Relaxed crystal structures

ZnNi3O4 (I4/mmm), relaxed in HSE06:
{"group": "I4/mmm", "cell": {"a": 4.197, "c": 8.412}, "sites": [["Zn", "2a", 0, 0, 0], ["Ni", "2b", 0, 0, 0.5], ["Ni", "4d", 0, 0.5, 0.25], ["O", "4c", 0, 0.5, 0], ["O", "4e", 0, 0, 0.2537]]}

NiTiO3 (R-3), relaxed in HSE06:
{"group": "R-3", "cell": {"a": 5.023, "c": 13.783}, "sites": [["Ni", "6c", 0, 0, 0.3502], ["Ti", "6c", 0, 0, 0.144], ["O", "18f", 0.3153, 0.0173, 0.2463]]}

Ni2SiO4 (Pnma), relaxed in HSE06:
{"group": "Pbnm", "cell": {"a": 4.724, "b": 10.149, "c": 5.919}, "sites": [["Ni", "4a", 0, 0, 0], ["Ni", "4c", 0.9926, 0.2734, 0.25], ["Si", "4c", 0.4262, 0.0938, 0.25], ["O", "4c", 0.7684, 0.0935, 0.25], ["O", "4c", 0.2175, 0.445, 0.25], ["O", "8d", 0.2742, 0.1624, 0.0302]]}

NiAs2O6 (P-31m), relaxed in HSE06:
{"group": "P-31m", "cell": {"a": 4.759, "c": 4.462}, "sites": [["Ni", "1a", 0, 0, 0], ["As", "2d", "1/3", "2/3", 0.5], ["O", "6k", 0.3624, 0, 0.2761]]}

NiSnO3 (Ibca), relaxed in HSE06:
{"group": "Ibca", "cell": {"a": 9.675, "b": 9.679, "c": 9.66}, "sites": [["Ni", "8b", 0.25, 0.25, 0.25], ["Ni", "8c", 0.465, 0, 0.25], ["Sn", "8d", 0.25, 0.4635, 0], ["Sn", "8e", 0, 0.25, 0.4608], ["O", "16f", 0.3891, 0.1586, 0.3859], ["O", "16f", 0.383, 0.3908, 0.1543], ["O", "16f", 0.1547, 0.3837, 0.3911]]}

MgSnO3 (R-3), no spin, relaxed in HSE06:
{"group": "R-3", "cell": {"a": 5.256, "c": 14.105}, "sites": [["Mg", "6c", 0, 0, 0.3568], ["Sn", "6c", 0, 0, 0.1481], ["O", "18f", 0.3038, 0.0065, 0.2483]]}

MgSnO3 (Ibca), no spin, relaxed in HSE06:
{"group": "Ibca", "cell": {"a": 9.726, "b": 9.665, "c": 9.716}, "sites": [["Mg", "8b", 0.25, 0.25, 0.25], ["Mg", "8c", 0.4663, 0, 0.25], ["Sn", "8d", 0.25, 0.4632, 0], ["Sn", "8e", 0, 0.25, 0.4629], ["O", "16f", 0.3896, 0.158, 0.3851], ["O", "16f", 0.3823, 0.3914, 0.1528], ["O", "16f", 0.1539, 0.3833, 0.3938]]}
